Relaxed structures from a DFT study of AlClI2 adsorbed on Al-terminated Al3Ta(110)

They can include metastable forms and reference structures, such as a clean host or a free molecule. Learned potentials proposed many of the starting structures, and made any amorphous part.

A slab (Al67ClI2Ta18), relaxed in rev-vdW-DF2 with the first 48 atoms held:
88
Lattice="10.8783 0 0 -2.7196 12.8247 0 0 0 25" pbc="T T F"
Al 1.36 2.138 6
Al 4.079 2.138 6
Al 6.799 2.138 6
Al 9.518 2.138 6
Al -1.36 6.412 6
Al 1.36 6.412 6
Al 4.079 6.412 6
Al 6.799 6.412 6
Al -1.36 10.687 6
Al 1.36 10.687 6
Al 4.079 10.687 6
Al 6.799 10.687 6
Al 0 0 7.36
Ta 2.72 0 7.36
Al 5.439 0 7.36
Ta 8.159 0 7.36
Ta 0 4.275 7.36
Al 2.72 4.275 7.36
Ta 5.439 4.275 7.36
Al 8.159 4.275 7.36
Al 0 8.55 7.36
Ta 2.72 8.55 7.36
Al 5.439 8.55 7.36
Ta 8.159 8.55 7.36
Al 1.36 2.138 8.72
Al 4.079 2.138 8.72
Al 6.799 2.138 8.72
Al 9.518 2.138 8.72
Al -1.36 6.412 8.72
Al 1.36 6.412 8.72
Al 4.079 6.412 8.72
Al 6.799 6.412 8.72
Al -1.36 10.687 8.72
Al 1.36 10.687 8.72
Al 4.079 10.687 8.72
Al 6.799 10.687 8.72
Ta 0 0 10.079
Al 2.72 0 10.079
Ta 5.439 0 10.079
Al 8.159 0 10.079
Al 0 4.275 10.079
Ta 2.72 4.275 10.079
Al 5.439 4.275 10.079
Ta 8.159 4.275 10.079
Ta 0 8.55 10.079
Al 2.72 8.55 10.079
Ta 5.439 8.55 10.079
Al 8.159 8.55 10.079
Al 1.361 2.136 11.419
Al 4.075 2.133 11.415
Al 6.8 2.135 11.417
Al 9.52 2.14 11.391
Al -1.359 6.41 11.407
Al 1.359 6.407 11.425
Al 4.078 6.415 11.397
Al 6.798 6.417 11.4
Al -1.358 10.686 11.42
Al 1.361 10.684 11.415
Al 4.081 10.688 11.411
Al 6.798 10.687 11.415
Ta 2.728 -0.001 12.78
Ta -0.007 4.269 12.841
Ta 5.434 4.276 12.775
Ta 2.728 8.539 12.785
Ta 8.156 8.537 12.785
Ta 5.439 12.822 12.786
Al 2.723 4.276 13.002
Al 8.139 4.294 12.96
Al 0.002 8.537 13.049
Al 5.444 8.567 12.992
Al -2.714 12.822 13.008
Al 2.724 12.82 13.005
Al 4.098 2.128 14.047
Al 9.473 2.113 14.009
Al 4.112 6.426 14.015
Al 6.78 6.416 14.034
Al 4.078 10.678 14.05
Al 1.397 2.078 14.113
Al 6.787 2.141 14.061
Al 9.471 6.433 14.079
Al 1.412 6.452 14.13
Al -1.358 10.686 14.062
Al 1.358 10.684 14.053
Al 6.807 10.682 14.059
Al 0.021 4.345 15.529
Cl 1.587 5.804 16.458
I 0.641 2.11 16.918
I 8.871 5.462 16.872

A slab (Al67ClI2Ta18), relaxed in rev-vdW-DF2 with the first 48 atoms held:
88
Lattice="10.8783 0 0 -2.7196 12.8247 0 0 0 25" pbc="T T F"
Al 1.36 2.138 6
Al 4.079 2.138 6
Al 6.799 2.138 6
Al 9.518 2.138 6
Al -1.36 6.412 6
Al 1.36 6.412 6
Al 4.079 6.412 6
Al 6.799 6.412 6
Al -1.36 10.687 6
Al 1.36 10.687 6
Al 4.079 10.687 6
Al 6.799 10.687 6
Al 0 0 7.36
Ta 2.72 0 7.36
Al 5.439 0 7.36
Ta 8.159 0 7.36
Ta 0 4.275 7.36
Al 2.72 4.275 7.36
Ta 5.439 4.275 7.36
Al 8.159 4.275 7.36
Al 0 8.55 7.36
Ta 2.72 8.55 7.36
Al 5.439 8.55 7.36
Ta 8.159 8.55 7.36
Al 1.36 2.138 8.72
Al 4.079 2.138 8.72
Al 6.799 2.138 8.72
Al 9.518 2.138 8.72
Al -1.36 6.412 8.72
Al 1.36 6.412 8.72
Al 4.079 6.412 8.72
Al 6.799 6.412 8.72
Al -1.36 10.687 8.72
Al 1.36 10.687 8.72
Al 4.079 10.687 8.72
Al 6.799 10.687 8.72
Ta 0 0 10.079
Al 2.72 0 10.079
Ta 5.439 0 10.079
Al 8.159 0 10.079
Al 0 4.275 10.079
Ta 2.72 4.275 10.079
Al 5.439 4.275 10.079
Ta 8.159 4.275 10.079
Ta 0 8.55 10.079
Al 2.72 8.55 10.079
Ta 5.439 8.55 10.079
Al 8.159 8.55 10.079
Al 1.359 2.14 11.398
Al 4.078 2.142 11.399
Al 6.799 2.134 11.407
Al 9.518 2.132 11.424
Al -1.359 6.409 11.415
Al 1.361 6.413 11.411
Al 4.079 6.412 11.415
Al 6.801 6.411 11.421
Al -1.364 10.683 11.415
Al 1.36 10.685 11.417
Al 4.081 10.69 11.391
Al 6.801 10.686 11.418
Ta 2.715 0.001 12.775
Ta 0.008 4.264 12.785
Ta 5.436 4.261 12.786
Ta 2.72 8.547 12.786
Ta 8.167 8.549 12.779
Ta 5.433 12.818 12.84
Al 0.003 0.002 13.003
Al 5.419 0.019 12.96
Al 2.724 4.292 12.992
Al 0.005 8.545 13.005
Al 5.445 8.546 13.008
Al 8.161 4.262 13.051
Al 4.06 2.141 14.034
Al 1.392 2.151 14.016
Al 1.359 6.404 14.05
Al -1.341 10.677 14.047
Al 4.033 10.663 14.009
Al 6.753 2.157 14.078
Al 9.571 2.176 14.13
Al 4.087 6.407 14.059
Al 6.801 6.411 14.063
Al 9.516 6.409 14.053
Al 6.837 10.627 14.113
Al 1.348 10.691 14.061
Al 8.182 0.068 15.527
Cl 9.746 1.52 16.458
I 6.159 1.179 16.877
I 6.085 10.654 16.913

A slab (Al67ClI2Ta18), relaxed in rev-vdW-DF2 with the first 48 atoms held:
88
Lattice="10.8783 0 0 -2.7196 12.8247 0 0 0 25" pbc="T T F"
Al 1.36 2.138 6
Al 4.079 2.138 6
Al 6.799 2.138 6
Al 9.518 2.138 6
Al -1.36 6.412 6
Al 1.36 6.412 6
Al 4.079 6.412 6
Al 6.799 6.412 6
Al -1.36 10.687 6
Al 1.36 10.687 6
Al 4.079 10.687 6
Al 6.799 10.687 6
Al 0 0 7.36
Ta 2.72 0 7.36
Al 5.439 0 7.36
Ta 8.159 0 7.36
Ta 0 4.275 7.36
Al 2.72 4.275 7.36
Ta 5.439 4.275 7.36
Al 8.159 4.275 7.36
Al 0 8.55 7.36
Ta 2.72 8.55 7.36
Al 5.439 8.55 7.36
Ta 8.159 8.55 7.36
Al 1.36 2.138 8.72
Al 4.079 2.138 8.72
Al 6.799 2.138 8.72
Al 9.518 2.138 8.72
Al -1.36 6.412 8.72
Al 1.36 6.412 8.72
Al 4.079 6.412 8.72
Al 6.799 6.412 8.72
Al -1.36 10.687 8.72
Al 1.36 10.687 8.72
Al 4.079 10.687 8.72
Al 6.799 10.687 8.72
Ta 0 0 10.079
Al 2.72 0 10.079
Ta 5.439 0 10.079
Al 8.159 0 10.079
Al 0 4.275 10.079
Ta 2.72 4.275 10.079
Al 5.439 4.275 10.079
Ta 8.159 4.275 10.079
Ta 0 8.55 10.079
Al 2.72 8.55 10.079
Ta 5.439 8.55 10.079
Al 8.159 8.55 10.079
Al 1.359 2.143 11.424
Al 4.077 2.134 11.399
Al 6.797 2.133 11.398
Al 9.519 2.14 11.407
Al -1.359 6.41 11.391
Al 1.361 6.414 11.419
Al 4.077 6.417 11.414
Al 6.801 6.414 11.418
Al -1.361 10.692 11.421
Al 1.362 10.686 11.415
Al 4.081 10.686 11.411
Al 6.8 10.69 11.414
Ta 2.727 0.013 12.788
Ta 8.157 0.01 12.782
Ta -0.006 4.281 12.841
Ta 5.434 4.273 12.775
Ta 2.729 8.551 12.778
Ta 8.16 8.552 12.787
Al 0.004 0.014 13.047
Al 2.723 4.274 13.001
Al 8.138 4.256 12.962
Al 0.005 8.553 13.008
Al 5.445 8.555 13.005
Al 2.724 12.807 12.994
Al 4.115 2.126 14.017
Al 6.782 2.133 14.034
Al 4.098 6.423 14.047
Al 9.474 6.437 14.009
Al 4.081 10.689 14.049
Al 1.411 2.1 14.129
Al 9.469 2.115 14.077
Al 6.787 6.409 14.062
Al 1.399 6.473 14.114
Al -1.355 10.694 14.063
Al 1.361 10.688 14.058
Al 6.8 10.697 14.054
Al 0.018 4.205 15.529
Cl 1.582 2.747 16.459
I 8.864 3.099 16.873
I 0.645 6.439 16.918
